Relaxed structures from a DFT study of interstitial Ti in SiC (P63mc)

They can include metastable forms and reference structures, such as a clean host or a free molecule. Learned potentials proposed many of the starting structures, and made any amorphous part.

A periodic cell (C80Si80Ti, net moment 2 μB), relaxed in HSE06:
161
Lattice="-6.1558 10.6622 0 7.6948 -2.6655 -10.0772 -12.3116 -5.3311 0" pbc="T T T"
Si -3.08 -5.289 -10.065
Si -4.61 -2.661 -10.076
Si 7.65 -2.625 -10.05
Si -6.117 -0.023 -10.063
Si 0.006 0 -10.076
Si -0.033 5.312 -10.068
Si 3.093 5.276 -10.053
C -6.156 -5.327 -8.189
C -3.08 -5.315 -8.181
C -7.691 -2.666 -8.189
C -4.614 -2.662 -8.187
C -1.538 -2.661 -8.184
C 1.538 -2.664 -8.185
C 4.613 -2.667 -8.188
C -9.229 -0.004 -8.187
C -6.139 -0.01 -8.177
C -3.072 -0.002 -8.186
C 0.004 0.001 -8.185
C 3.077 0 -8.186
C -10.775 2.671 -8.186
C -7.694 2.666 -8.2
C -4.616 2.662 -8.19
C -1.543 2.662 -8.187
C 1.537 2.665 -8.188
C -6.159 5.333 -8.191
C -3.085 5.328 -8.187
C -0.017 5.321 -8.187
Si -4.616 -6.21 -7.56
Si -6.153 -3.552 -7.558
Si 0 -3.554 -7.558
Si -3.082 -3.549 -7.558
Si -7.684 -0.892 -7.559
Si -1.535 -0.885 -7.555
Si 1.54 -0.888 -7.55
Si 4.617 -0.886 -7.56
Si -9.23 1.779 -7.583
Si -6.154 1.772 -7.566
Si -3.079 1.774 -7.556
Si -0.002 1.777 -7.558
Si 3.081 1.776 -7.56
Si -7.699 4.447 -7.567
Si -4.622 4.44 -7.56
Si -1.549 4.437 -7.553
Si 1.534 4.447 -7.573
Si -3.082 7.105 -7.559
Si 0 7.101 -7.573
Si -4.608 -0.891 -7.548
C -7.696 -6.219 -5.661
C -9.234 -3.555 -5.661
C -6.159 -3.554 -5.663
C -3.091 -3.558 -5.672
C -10.768 -0.871 -5.687
C -7.692 -0.888 -5.665
C -4.613 -0.89 -5.656
C -1.538 -0.887 -5.657
C 1.537 -0.889 -5.65
C -12.295 1.771 -5.688
C -9.225 1.782 -5.681
C -6.153 1.777 -5.668
C -3.077 1.777 -5.66
C 0.001 1.781 -5.661
C -10.774 4.442 -5.667
C -7.695 4.444 -5.669
C -4.617 4.442 -5.663
C -1.539 4.442 -5.66
C -6.156 7.108 -5.66
C -3.075 7.107 -5.661
Si -1.558 -2.675 -5.075
Si -9.227 0.011 -5.052
Si -10.761 2.664 -5.053
Si 1.543 2.694 -5.083
Si 0.004 5.333 -5.052
Si -1.513 7.985 -5.084
Si -9.238 -5.334 -5.022
Si -6.154 -5.331 -5.04
Si -7.695 -2.663 -5.039
Si -4.623 -2.666 -5.039
Si -6.154 0.002 -5.04
Si -3.079 0.001 -5.033
Si 0.001 0.003 -5.028
Si -7.69 2.667 -5.047
Si -4.616 2.665 -5.04
Si -1.54 2.668 -5.035
Si -9.236 5.327 -5.045
Si -6.157 5.329 -5.039
Si -3.077 5.328 -5.036
Si -4.615 7.996 -5.028
C -7.697 -2.66 -3.15
C -4.634 -2.669 -3.151
C -10.766 -2.551 -3.208
C -12.299 0.006 -3.162
C -9.22 0.022 -3.161
C -6.155 0.003 -3.15
C -13.746 2.614 -3.208
C -10.748 2.661 -3.162
C -7.684 2.67 -3.156
C -12.307 5.329 -3.151
C -9.241 5.319 -3.155
C -7.775 7.951 -3.197
C -9.232 -5.331 -3.118
C -3.083 0.002 -3.145
C -0.012 0.024 -3.126
C -4.614 2.666 -3.15
C -1.54 2.674 -3.147
C -6.155 5.328 -3.149
C -3.071 5.325 -3.148
C -4.601 7.976 -3.127
Si -10.804 -4.226 -2.573
Si -15.214 3.42 -2.575
Si -6.317 8.795 -2.563
Si -7.689 -4.439 -2.511
Si -6.163 -1.773 -2.517
Si -3.115 -1.776 -2.516
Si -12.324 -1.747 -2.517
Si -9.212 -1.736 -2.521
Si -13.829 0.862 -2.518
Si -10.762 0.892 -2.521
Si -7.686 0.9 -2.521
Si -4.621 0.891 -2.517
Si -1.549 0.901 -2.505
Si -9.222 3.547 -2.522
Si -12.264 3.553 -2.521
Si -6.151 3.553 -2.519
Si -3.078 3.553 -2.516
Si -10.774 6.217 -2.517
Si -7.709 6.188 -2.518
Si -4.609 6.206 -2.507
Ti -16.919 4.447 -1.605
C -10.806 -4.312 -0.619
C -12.315 -1.755 -0.625
C -9.23 -1.753 -0.629
C -6.163 -1.774 -0.623
C -13.832 0.875 -0.626
C -10.766 0.891 -0.626
C -7.691 0.896 -0.625
C -4.625 0.89 -0.623
C -1.569 0.902 -0.619
C -15.288 3.462 -0.618
C -12.286 3.546 -0.629
C -9.225 3.549 -0.625
C -6.154 3.549 -0.624
C -3.079 3.554 -0.623
C -13.839 6.227 -0.627
C -10.774 6.216 -0.624
C -7.707 6.205 -0.626
C -4.618 6.189 -0.621
C -6.245 8.837 -0.605
C -9.255 8.881 -0.625
Si -13.851 -2.654 -0.001
Si -7.702 -2.66 -0.002
Si -15.379 -0.004 -0.001
Si -9.227 0.013 0.001
Si -6.16 0.002 0.001
Si -3.094 -0.002 0
Si -10.757 2.663 0.001
Si -4.617 2.666 0
Si -15.37 5.341 -0.006
Si -12.311 5.324 -0.002
Si -9.239 5.322 0
Si -6.163 5.321 -0.001
Si -10.787 7.993 0

A periodic cell (C80Si80Ti, charge +1, net moment 3 μB), relaxed in HSE06:
161
Lattice="-6.1558 10.6622 0 7.6948 -2.6655 -10.0772 -12.3116 -5.3311 0" pbc="T T T"
Si -3.076 -5.29 -10.066
Si 0.002 -5.317 -10.075
Si -1.533 -2.654 -10.076
Si -6.117 -0.018 -10.063
Si -3.066 -0.004 -10.075
Si -4.604 2.662 -10.075
Si -3.091 5.328 -10.076
Si -0.041 5.307 -10.07
Si 7.643 -2.635 -10.04
Si -7.64 2.697 -10.036
Si 3.08 5.271 -10.039
C -6.156 -5.329 -8.19
C -3.078 -5.322 -8.185
C -7.693 -2.665 -8.19
C -4.618 -2.663 -8.191
C -1.539 -2.663 -8.185
C 1.538 -2.664 -8.187
C 4.614 -2.668 -8.189
C -9.23 0 -8.182
C -6.144 -0.005 -8.18
C -3.075 -0.001 -8.186
C 0.002 0 -8.186
C 3.078 0 -8.188
C -10.772 2.667 -8.183
C -7.689 2.669 -8.177
C -4.614 2.664 -8.187
C -1.542 2.662 -8.187
C 1.537 2.665 -8.189
C -6.157 5.334 -8.188
C -3.083 5.329 -8.187
C -0.014 5.323 -8.191
Si -4.618 -6.21 -7.558
Si -6.155 -3.553 -7.559
Si 0.001 -3.552 -7.559
Si -3.084 -3.55 -7.563
Si -7.684 -0.892 -7.555
Si -4.609 -0.892 -7.551
Si -1.537 -0.885 -7.558
Si 1.54 -0.888 -7.557
Si 4.617 -0.887 -7.563
Si -9.23 1.779 -7.567
Si -6.145 1.772 -7.552
Si -3.077 1.774 -7.555
Si -0.003 1.775 -7.56
Si 3.08 1.777 -7.563
Si -4.619 4.441 -7.557
Si -1.548 4.437 -7.555
Si 1.531 4.445 -7.57
Si -7.695 4.454 -7.554
Si -3.083 7.105 -7.56
Si -0.003 7.099 -7.57
C -7.695 -6.22 -5.665
C -9.234 -3.553 -5.664
C -6.162 -3.556 -5.665
C -3.097 -3.562 -5.678
C -10.769 -0.871 -5.686
C -7.692 -0.888 -5.664
C -4.615 -0.891 -5.658
C -1.54 -0.889 -5.659
C 1.539 -0.888 -5.656
C -12.296 1.77 -5.687
C -9.226 1.781 -5.674
C -6.152 1.777 -5.661
C -3.077 1.776 -5.66
C 0 1.779 -5.661
C -10.776 4.44 -5.667
C -7.695 4.445 -5.663
C -4.618 4.443 -5.661
C -1.54 4.441 -5.661
C -6.158 7.109 -5.66
C -3.077 7.107 -5.662
Si -1.566 -2.68 -5.084
Si -10.764 2.663 -5.05
Si 1.54 2.694 -5.089
Si 0.002 5.332 -5.052
Si -1.515 7.984 -5.089
Si -6.155 -5.331 -5.042
Si -7.695 -2.663 -5.041
Si -4.627 -2.668 -5.042
Si -9.227 0.009 -5.049
Si -6.153 0.001 -5.038
Si -3.081 0 -5.037
Si 0.001 -0.001 -5.039
Si 3.077 0 -5.042
Si -7.69 2.668 -5.042
Si -4.615 2.665 -5.038
Si -1.541 2.666 -5.039
Si -9.239 5.326 -5.045
Si -6.157 5.329 -5.039
Si -3.079 5.328 -5.04
Si -4.617 7.999 -5.04
C -7.7 -2.66 -3.15
C -4.641 -2.672 -3.153
C -10.769 -2.553 -3.208
C -12.302 0.004 -3.162
C -9.223 0.021 -3.159
C -13.751 2.613 -3.209
C -10.753 2.659 -3.16
C -7.686 2.669 -3.154
C -12.311 5.327 -3.151
C -9.248 5.314 -3.156
C -7.797 7.938 -3.204
C -9.229 -5.328 -3.131
C -6.156 0.002 -3.15
C -3.084 -0.003 -3.147
C -0.006 0.003 -3.13
C -4.614 2.666 -3.149
C -1.538 2.668 -3.148
C -6.159 5.329 -3.149
C -3.074 5.33 -3.149
C -4.617 7.991 -3.13
Si -10.77 -4.231 -2.6
Si -15.204 3.451 -2.599
Si -6.342 8.778 -2.599
Si -7.681 -4.433 -2.51
Si -6.165 -1.772 -2.518
Si -3.127 -1.778 -2.519
Si -12.328 -1.747 -2.521
Si -9.212 -1.736 -2.521
Si -13.832 0.86 -2.521
Si -10.764 0.891 -2.521
Si -7.687 0.9 -2.52
Si -4.622 0.891 -2.517
Si -1.555 0.895 -2.509
Si -9.225 3.544 -2.521
Si -12.265 3.553 -2.521
Si -6.152 3.551 -2.518
Si -3.08 3.553 -2.517
Si -10.776 6.216 -2.518
Si -7.719 6.178 -2.52
Si -4.618 6.204 -2.51
Ti -16.93 4.441 -1.617
C -10.77 -4.348 -0.62
C -12.314 -1.766 -0.629
C -9.229 -1.759 -0.628
C -6.16 -1.771 -0.624
C -13.842 0.882 -0.63
C -10.769 0.889 -0.626
C -7.692 0.894 -0.625
C -4.622 0.891 -0.624
C -1.561 0.899 -0.621
C -15.305 3.51 -0.619
C -9.229 3.548 -0.626
C -12.293 3.55 -0.628
C -6.155 3.55 -0.625
C -3.079 3.554 -0.624
C -13.828 6.233 -0.621
C -10.77 6.218 -0.624
C -7.706 6.205 -0.629
C -4.617 6.196 -0.622
C -6.24 8.836 -0.619
C -9.254 8.881 -0.628
Si -13.854 -2.655 0
Si -15.382 -0.007 0
Si -12.307 0.004 0
Si -6.158 0.004 0
Si -3.094 -0.003 0
Si -7.691 2.665 0
Si -4.618 2.665 0
Si -9.239 5.32 0.001
Si -6.164 5.32 0

A periodic cell (C80Si80Ti, charge +2, net moment 2 μB), relaxed in HSE06:
161
Lattice="-6.1558 10.6622 0 7.6948 -2.6655 -10.0772 -12.3116 -5.3311 0" pbc="T T T"
Si -3.076 -5.329 -10.075
Si -4.618 -2.666 -10.075
Si -6.152 0.001 -10.075
Si -3.077 0 -10.076
C -6.16 -5.332 -8.187
C -3.075 -5.331 -8.186
C -7.697 -2.668 -8.188
C -4.619 -2.666 -8.188
C -1.547 -2.67 -8.19
C 1.522 -2.66 -8.195
C 4.519 -2.613 -8.238
C -9.232 -0.001 -8.182
C -6.152 0.003 -8.186
C -3.077 -0.001 -8.189
C -0.009 -0.019 -8.192
C 3.07 -0.004 -8.197
C 1.536 2.555 -8.237
C -10.773 2.667 -8.182
C -7.594 2.724 -8.235
C -4.594 2.672 -8.193
C -1.532 2.663 -8.189
C -6.142 5.347 -8.193
C -3.076 5.335 -8.191
C -0.001 5.33 -8.183
Si -9.055 1.88 -7.68
Si 1.537 4.24 -7.68
Si -0.177 7.207 -7.68
Si -4.616 -6.2 -7.552
Si -6.152 -3.552 -7.556
Si -3.08 -3.55 -7.556
Si -0.007 -3.544 -7.558
Si -7.676 -0.897 -7.553
Si -4.611 -0.891 -7.557
Si -1.546 -0.899 -7.558
Si 1.531 -0.891 -7.557
Si 4.599 -0.856 -7.557
Si -0.025 1.736 -7.556
Si 3.097 1.746 -7.557
Si -6.105 1.776 -7.557
Si -3.07 1.772 -7.558
Si -4.614 4.446 -7.558
Si -1.556 4.432 -7.552
Si -7.671 4.487 -7.556
Si -3.126 7.106 -7.557
Ti -10.772 0.889 -6.67
C -7.698 -6.217 -5.665
C -9.233 -3.559 -5.665
C -6.154 -3.553 -5.664
C -3.076 -3.549 -5.663
C -7.67 -0.901 -5.665
C -4.611 -0.89 -5.664
C -1.539 -0.89 -5.664
C 1.538 -0.889 -5.663
C -6.147 1.779 -5.668
C -3.077 1.771 -5.666
C -0.002 1.77 -5.665
C -7.69 4.449 -5.666
C -4.621 4.444 -5.665
C -1.564 4.428 -5.662
C -10.771 4.47 -5.663
C -6.158 7.111 -5.664
C -3.086 7.11 -5.665
C -10.774 -0.934 -5.635
C -12.351 1.799 -5.635
C -9.193 1.8 -5.637
Si -6.163 -5.319 -5.035
Si -7.688 -2.678 -5.036
Si -4.614 -2.664 -5.038
Si -1.539 -2.663 -5.04
Si -9.152 -0.047 -4.973
Si -6.135 0.002 -5.038
Si -3.075 -0.004 -5.04
Si -0.003 -0.009 -5.038
Si 3.072 -0.003 -5.035
Si -1.546 2.647 -5.034
Si 1.537 2.628 -5.019
Si -7.66 2.685 -5.023
Si -4.607 2.669 -5.042
Si -10.772 2.76 -4.972
Si -9.222 5.348 -5.035
Si -6.152 5.339 -5.038
Si -3.096 5.334 -5.034
Si -0.082 5.283 -4.971
Si -4.626 8 -5.037
Si -1.573 8.014 -5.019
C -7.694 -2.664 -3.153
C -4.617 -2.666 -3.152
C -6.156 0.001 -3.156
C -3.078 0 -3.151
C -4.613 2.667 -3.159
C -12.309 5.331 -3.152
C -7.695 7.997 -3.15
C -9.232 -5.33 -3.147
C -10.773 -2.67 -3.141
C -12.318 -0.004 -3.123
C -9.23 -0.004 -3.126
C 0 -0.001 -3.149
C -13.854 2.668 -3.141
C -10.772 2.672 -3.124
C -7.693 2.666 -3.148
C -1.538 2.664 -3.148
C -9.231 5.332 -3.15
C -6.155 5.331 -3.15
C -3.079 5.332 -3.148
C -4.618 7.997 -3.148
Si -10.774 -4.448 -2.518
Si -7.687 -4.438 -2.527
Si -12.315 -1.791 -2.504
Si -9.231 -1.791 -2.506
Si -6.152 -1.776 -2.522
Si -3.079 -1.778 -2.527
Si -13.864 0.893 -2.504
Si -10.773 0.888 -2.507
Si -7.683 0.892 -2.509
Si -4.62 0.892 -2.534
Si -1.54 0.886 -2.524
Si -15.394 3.556 -2.518
Si -12.321 3.564 -2.505
Si -9.222 3.563 -2.507
Si -6.15 3.551 -2.529
Si -3.079 3.553 -2.52
Si -10.77 6.223 -2.52
Si -7.694 6.222 -2.525
Si -4.618 6.221 -2.523
Si -6.158 8.884 -2.526
C -10.77 -4.443 -0.621
C -12.312 -1.78 -0.616
C -9.233 -1.78 -0.619
C -6.153 -1.773 -0.629
C -13.853 0.89 -0.617
C -10.775 0.888 -0.622
C -7.699 0.886 -0.624
C -4.632 0.895 -0.645
C -1.542 0.889 -0.624
C -6.158 3.537 -0.642
C -15.388 3.557 -0.621
C -12.312 3.557 -0.619
C -9.232 3.554 -0.62
C -3.079 3.554 -0.625
C -13.832 6.23 -0.64
C -10.766 6.222 -0.626
C -7.693 6.218 -0.626
C -4.618 6.217 -0.624
C -9.235 8.887 -0.627
C -6.156 8.885 -0.625
Si -3.104 0.013 -0.054
Si -6.157 5.303 -0.052
Si -7.687 -2.658 -0.005
Si -9.237 -0.002 0.001
Si -6.162 0.001 -0.007
Si 0 -0.001 -0.022
Si -7.698 2.658 -0.003
Si -4.619 2.664 -0.012
Si -1.542 2.667 -0.001
Si -15.361 5.347 -0.049
Si -12.301 5.335 -0.004
Si -9.234 5.33 -0.003
Si -3.077 5.328 -0.002
Si -10.775 7.997 -0.006
Si -7.695 7.997 -0.024
Si -4.617 7.997 -0.022

A periodic cell (C80Si80Ti, charge +3, net moment 1 μB), relaxed in HSE06:
161
Lattice="-6.1558 10.6622 0 7.6948 -2.6655 -10.0772 -12.3116 -5.3311 0" pbc="T T T"
Si -3.075 -5.327 -10.075
Si -4.618 -2.666 -10.073
Si -1.541 -2.667 -10.075
Si -6.153 0 -10.074
Si -3.078 0 -10.073
C -6.157 -5.334 -8.186
C -3.074 -5.332 -8.186
C -7.7 -2.664 -8.187
C -4.619 -2.666 -8.187
C -1.546 -2.67 -8.19
C 1.524 -2.661 -8.195
C 4.518 -2.612 -8.243
C -9.257 0.014 -8.167
C -6.159 0.004 -8.186
C -3.079 -0.002 -8.189
C -0.009 -0.019 -8.192
C 3.071 -0.005 -8.198
C 1.538 2.555 -8.238
C -10.764 2.655 -8.176
C -7.594 2.723 -8.237
C -4.594 2.672 -8.192
C -1.531 2.663 -8.188
C -6.14 5.347 -8.194
C -3.071 5.334 -8.19
C 0.013 5.329 -8.176
Si -0.165 7.201 -7.77
Si -9.058 1.882 -7.692
Si 1.535 4.241 -7.692
Si -6.151 -3.549 -7.556
Si -3.079 -3.548 -7.556
Si -0.007 -3.545 -7.559
Si -4.613 -0.891 -7.556
Si -1.547 -0.899 -7.558
Si 1.532 -0.893 -7.557
Si 4.601 -0.855 -7.56
Si -0.026 1.733 -7.557
Si 3.099 1.744 -7.56
Si -6.104 1.776 -7.559
Si -3.071 1.771 -7.558
Si -4.614 4.445 -7.558
Si -7.669 4.489 -7.557
Si -3.127 7.103 -7.56
Si -4.611 -6.193 -7.549
Si -7.678 -0.896 -7.547
Si -1.559 4.425 -7.549
Ti -10.841 0.928 -6.581
C -7.693 -6.218 -5.667
C -9.231 -3.557 -5.668
C -6.154 -3.551 -5.664
C -3.075 -3.546 -5.664
C -10.766 -0.92 -5.659
C -7.673 -0.9 -5.662
C -4.613 -0.89 -5.664
C -1.538 -0.889 -5.664
C 1.54 -0.889 -5.663
C -9.203 1.786 -5.661
C -6.151 1.777 -5.671
C -3.081 1.769 -5.666
C -0.002 1.772 -5.666
C -7.692 4.449 -5.667
C -4.622 4.443 -5.666
C -1.571 4.421 -5.658
C -10.769 4.479 -5.66
C -6.156 7.111 -5.665
C -3.08 7.106 -5.667
C -12.338 1.792 -5.646
Si -6.165 -5.311 -5.031
Si -7.686 -2.678 -5.033
Si -4.613 -2.663 -5.037
Si -1.537 -2.661 -5.041
Si -9.146 -0.05 -4.961
Si -6.134 0.001 -5.036
Si -3.076 -0.006 -5.04
Si -0.003 -0.011 -5.039
Si 3.07 -0.004 -5.034
Si -1.552 2.636 -5.03
Si 1.539 2.618 -5.024
Si -7.652 2.689 -5.028
Si -4.609 2.668 -5.041
Si -6.151 5.34 -5.038
Si -3.104 5.331 -5.03
Si -9.215 5.358 -5.031
Si -4.626 8 -5.038
Si -1.588 8.023 -5.015
Si -10.746 2.796 -4.942
Si -0.101 5.243 -4.941
C -7.694 -2.663 -3.153
C -4.617 -2.665 -3.151
C -6.158 0.001 -3.156
C -3.079 -0.001 -3.15
C -7.699 2.665 -3.154
C -4.615 2.667 -3.16
C -12.309 5.332 -3.151
C -7.694 7.997 -3.151
C -9.23 -5.33 -3.147
C -10.774 -2.665 -3.148
C -12.318 -0.006 -3.113
C -9.233 -0.002 -3.124
C 0 0 -3.15
C -13.85 2.666 -3.142
C -10.771 2.673 -3.114
C -1.54 2.662 -3.146
C -9.23 5.334 -3.148
C -6.155 5.331 -3.149
C -3.08 5.332 -3.146
C -4.616 7.997 -3.149
Si -10.774 -4.447 -2.523
Si -7.687 -4.436 -2.526
Si -12.317 -1.799 -2.497
Si -9.23 -1.791 -2.504
Si -6.152 -1.775 -2.521
Si -3.079 -1.779 -2.529
Si -13.87 0.893 -2.498
Si -10.771 0.887 -2.499
Si -7.682 0.892 -2.508
Si -4.621 0.892 -2.536
Si -1.541 0.884 -2.525
Si -15.396 3.557 -2.518
Si -12.324 3.569 -2.499
Si -9.216 3.569 -2.499
Si -6.151 3.551 -2.531
Si -3.081 3.552 -2.518
Si -10.769 6.225 -2.518
Si -7.693 6.223 -2.525
Si -4.62 6.221 -2.522
Si -6.157 8.884 -2.533
C -10.768 -4.441 -0.623
C -12.312 -1.781 -0.614
C -9.233 -1.78 -0.62
C -6.152 -1.773 -0.628
C -13.854 0.89 -0.615
C -10.776 0.888 -0.62
C -7.7 0.886 -0.624
C -4.635 0.897 -0.648
C -1.541 0.888 -0.622
C -6.16 3.536 -0.644
C -15.389 3.557 -0.618
C -12.313 3.557 -0.617
C -9.232 3.555 -0.617
C -3.079 3.554 -0.624
C -13.831 6.231 -0.64
C -10.766 6.221 -0.626
C -7.693 6.217 -0.624
C -4.619 6.219 -0.62
C -9.234 8.886 -0.625
C -6.156 8.886 -0.63
Si -3.109 0.015 -0.066
Si -15.359 5.349 -0.053
Si -6.157 5.3 -0.056
Si -7.686 -2.658 -0.005
Si -6.163 0 -0.007
Si 0.003 -0.001 -0.038
Si -7.698 2.657 -0.002
Si -4.62 2.664 -0.014
Si -1.542 2.668 -0.002
Si -12.301 5.336 -0.004
Si -9.235 5.33 -0.002
Si -3.077 5.328 -0.001
Si -10.775 7.996 -0.007
Si -7.693 7.994 -0.04
Si -4.622 7.999 -0.027

A periodic cell (C80Si80Ti, charge +4), relaxed in HSE06:
161
Lattice="-6.1558 10.6622 0 7.6948 -2.6655 -10.0772 -12.3116 -5.3311 0" pbc="T T T"
Si 0.005 -5.332 -10.074
Si -3.077 0.004 -10.074
Si -4.618 2.665 -10.071
Si -1.541 2.663 -10.071
Si -3.078 5.332 -10.071
C -6.133 -5.318 -8.169
C -3.1 -5.318 -8.17
C -4.616 -2.692 -8.17
C 1.559 -2.66 -8.191
C 4.626 -2.662 -8.188
C -7.787 -2.615 -8.237
C -1.444 -2.611 -8.236
C -9.242 -0.004 -8.197
C -6.157 -0.005 -8.187
C -3.078 -0.006 -8.185
C 0.014 0.013 -8.192
C 3.085 0.004 -8.19
C -10.775 2.56 -8.237
C -7.7 2.667 -8.187
C -4.619 2.665 -8.187
C -1.547 2.66 -8.189
C 1.524 2.67 -8.193
C -6.159 5.334 -8.186
C -3.078 5.331 -8.188
C -0.008 5.315 -8.191
Si -4.618 -6.4 -7.764
Si -6.312 -3.466 -7.764
Si -2.92 -3.463 -7.761
Si 0.051 -3.558 -7.56
Si -7.711 -0.854 -7.561
Si 1.541 -0.887 -7.557
Si -1.516 -0.843 -7.56
Si -9.211 1.745 -7.561
Si -6.149 1.781 -7.556
Si -3.08 1.783 -7.555
Si -0.007 1.785 -7.559
Si 3.028 1.772 -7.561
Si -4.609 4.44 -7.555
Si -1.547 4.432 -7.557
Si 1.531 4.439 -7.557
Si -3.073 7.103 -7.558
Si -0.029 7.067 -7.56
Si -4.615 -0.861 -7.548
Si 4.592 -0.903 -7.548
Si -7.669 4.429 -7.549
Ti -4.618 -4.443 -6.485
C -7.73 -6.24 -5.659
C -9.234 -3.558 -5.669
C -6.161 -3.551 -5.665
C -3.073 -3.551 -5.668
C -10.772 -0.889 -5.664
C -7.691 -0.886 -5.669
C -4.615 -0.851 -5.66
C -1.543 -0.886 -5.67
C 1.531 -0.89 -5.665
C -12.315 1.779 -5.669
C -9.23 1.779 -5.669
C -6.152 1.779 -5.665
C -3.075 1.785 -5.664
C -0.001 1.777 -5.665
C -10.773 4.436 -5.666
C -7.661 4.425 -5.662
C -4.609 4.44 -5.664
C -1.537 4.444 -5.665
C -6.155 7.104 -5.671
C -3.082 7.1 -5.666
Si -7.749 -2.637 -5.022
Si -1.485 -2.635 -5.025
Si -9.243 -0.006 -5.034
Si -6.167 0.023 -5.028
Si -3.059 0.03 -5.028
Si 0.004 0.008 -5.037
Si 3.045 0.001 -5.028
Si -10.775 2.604 -5.022
Si -7.68 2.643 -5.028
Si -4.611 2.668 -5.035
Si -1.536 2.671 -5.042
Si 1.528 2.669 -5.04
Si -6.121 5.331 -5.03
Si -3.073 5.325 -5.039
Si -0.002 5.32 -5.04
Si -4.609 7.999 -5.039
Si -1.556 7.966 -5.028
Si -6.288 -5.408 -4.923
Si -4.615 -2.515 -4.923
Si -9.102 5.256 -4.924
C -10.771 -2.667 -3.152
C -12.311 0.002 -3.152
C -6.152 0.001 -3.15
C -7.692 2.668 -3.151
C -1.539 2.666 -3.152
C -6.156 5.331 -3.153
C -7.703 7.991 -3.156
C -4.616 7.997 -3.159
C -9.236 -5.331 -3.146
C -7.689 -2.669 -3.149
C -4.617 -2.659 -3.108
C -9.229 0.002 -3.148
C -3.075 0.002 -3.147
C -0.002 -0.002 -3.15
C -13.852 2.663 -3.146
C -10.773 2.672 -3.15
C -4.616 2.665 -3.15
C -12.318 5.327 -3.108
C -9.23 5.327 -3.11
C -3.079 5.33 -3.149
Si -10.777 -4.443 -2.526
Si -7.719 -4.437 -2.494
Si -12.313 -1.777 -2.542
Si -9.239 -1.775 -2.525
Si -6.171 -1.759 -2.494
Si -3.06 -1.76 -2.495
Si -13.854 0.884 -2.526
Si -10.774 0.882 -2.525
Si -7.685 0.894 -2.524
Si -4.613 0.895 -2.516
Si -1.537 0.893 -2.527
Si -12.319 3.53 -2.494
Si -9.226 3.531 -2.494
Si -15.394 3.551 -2.517
Si -6.149 3.554 -2.517
Si -3.079 3.553 -2.53
Si -10.773 6.219 -2.49
Si -7.673 6.224 -2.497
Si -4.618 6.222 -2.532
Si -6.15 8.881 -2.532
C -10.775 -4.446 -0.622
C -12.31 -1.777 -0.637
C -9.23 -1.775 -0.623
C -6.158 -1.775 -0.615
C -13.853 0.888 -0.621
C -10.769 0.889 -0.623
C -7.674 0.9 -0.639
C -4.611 0.89 -0.625
C -1.537 0.887 -0.623
C -9.234 3.549 -0.616
C -15.391 3.553 -0.623
C -12.312 3.55 -0.614
C -6.152 3.558 -0.626
C -3.078 3.556 -0.624
C -13.854 6.221 -0.614
C -10.775 6.219 -0.618
C -7.699 6.217 -0.62
C -4.634 6.227 -0.644
C -9.231 8.886 -0.616
C -6.161 8.865 -0.645
Si -10.775 -2.665 -0.053
Si -12.312 -0.003 -0.053
Si -9.2 0.019 -0.061
Si -0.003 -0.034 -0.063
Si -1.537 2.667 -0.054
Si -3.108 5.345 -0.064
Si -6.144 0.004 -0.002
Si -3.081 0 -0.002
Si -13.854 2.669 -0.002
Si -7.685 2.673 -0.002
Si -4.62 2.663 -0.007
Si -15.388 5.326 -0.002
Si -6.162 5.331 -0.004
Si -7.699 7.988 0.001
Si -4.62 7.994 -0.013
